Relaxed crystal structures

AgTe3 (P21/c), relaxed in r2SCAN:
{"group": "P2_1/c", "cell": {"a": 9.36, "b": 4.822, "c": 11.347, "beta": 91.58}, "sites": [["Ag", "4e", 0.3202, 0.3615, 0.2578], ["Te", "4e", 0.1551, 0.8427, 0.3535], ["Te", "4e", 0.1162, 0.0438, 0.1283], ["Te", "4e", 0.5361, 0.1748, 0.4074]]}

AgTe3 (P21/c), relaxed in r2SCAN:
{"group": "P2_1/c", "cell": {"a": 10.112, "b": 4.844, "c": 11.51, "beta": 101.28}, "sites": [["Ag", "4e", 0.0608, -0.0858, 0.3016], ["Te", "4e", 0.9019, -0.0741, 0.0652], ["Te", "4e", 0.3643, -0.0062, 0.3264], ["Te", "4e", 0.3912, 0.8213, 0.1084]]}

AgTe3 (C2), relaxed in r2SCAN:
{"group": "C2", "cell": {"a": 11.488, "b": 5.741, "c": 8.949, "beta": 89.37}, "sites": [["Ag", "4c", 0.2582, 0.35, 0.3096], ["Te", "4c", 0.3436, 0.7155, 0.136], ["Te", "4c", 0.143, -0.0051, 0.1617], ["Te", "4c", 0.3851, 0.1885, 0.5485]]}

AgTe3 (P21/c), relaxed in r2SCAN:
{"group": "P2_1/c", "cell": {"a": 8.508, "b": 5.925, "c": 11.157, "beta": 98.67}, "sites": [["Ag", "4e", 0.315, 0.0858, 0.2368], ["Te", "4e", 0.1742, 0.4595, 0.3388], ["Te", "4e", 0.1287, 0.7371, 0.1313], ["Te", "4e", 0.5741, 0.9435, 0.3996]]}

AgTe3 (C2), relaxed in r2SCAN:
{"group": "C2", "cell": {"a": 11.908, "b": 4.807, "c": 9.895, "beta": 105.33}, "sites": [["Ag", "4c", 0.2956, 0.914, 0.0779], ["Te", "4c", 0.0637, 0.8945, 0.9003], ["Te", "4c", 0.3138, 0.7196, 0.3609], ["Te", "4c", 0.1034, 0.5605, 0.3895]]}

AgTe3 (P21212), relaxed in r2SCAN:
{"group": "P2_12_12", "cell": {"a": 11.239, "b": 5.171, "c": 9.435}, "sites": [["Ag", "4c", 0.255, 0.3037, 0.3091], ["Te", "4c", 0.3655, 0.6622, 0.1263], ["Te", "4c", 0.1436, -0.0747, 0.1479], ["Te", "4c", 0.3924, 0.1347, 0.5386]]}

AgTe3 (P21/c), relaxed in r2SCAN:
{"group": "P2_1/c", "cell": {"a": 6.142, "b": 5.059, "c": 19.383, "beta": 115.48}, "sites": [["Ag", "4e", 0.0147, -0.0361, 0.1061], ["Te", "4e", 0.2446, 0.3286, 0.2237], ["Te", "4e", 0.7695, 0.5637, 0.1518], ["Te", "4e", 0.1994, 0.6674, 0.0207]]}

AgTe3 (P21/c), relaxed in r2SCAN:
{"group": "P2_1/c", "cell": {"a": 10.516, "b": 5.361, "c": 10.51, "beta": 119.29}, "sites": [["Ag", "4e", 0.8341, 0.995, 0.9188], ["Te", "4e", 0.6353, 0.3418, 0.9307], ["Te", "4e", 0.6456, 0.6302, 0.7103], ["Te", "4e", 1.0033, 0.6208, 0.1222]]}

AgTe3 (P21/c), relaxed in r2SCAN:
{"group": "P2_1/c", "cell": {"a": 7.815, "b": 5.414, "c": 18.3, "beta": 132.12}, "sites": [["Ag", "4e", 0.0022, 0.9942, 0.0836], ["Te", "4e", 0.2109, 0.3409, 0.2425], ["Te", "4e", 0.8025, 0.6426, 0.1235], ["Te", "4e", 0.2163, 0.6227, 0.0581]]}
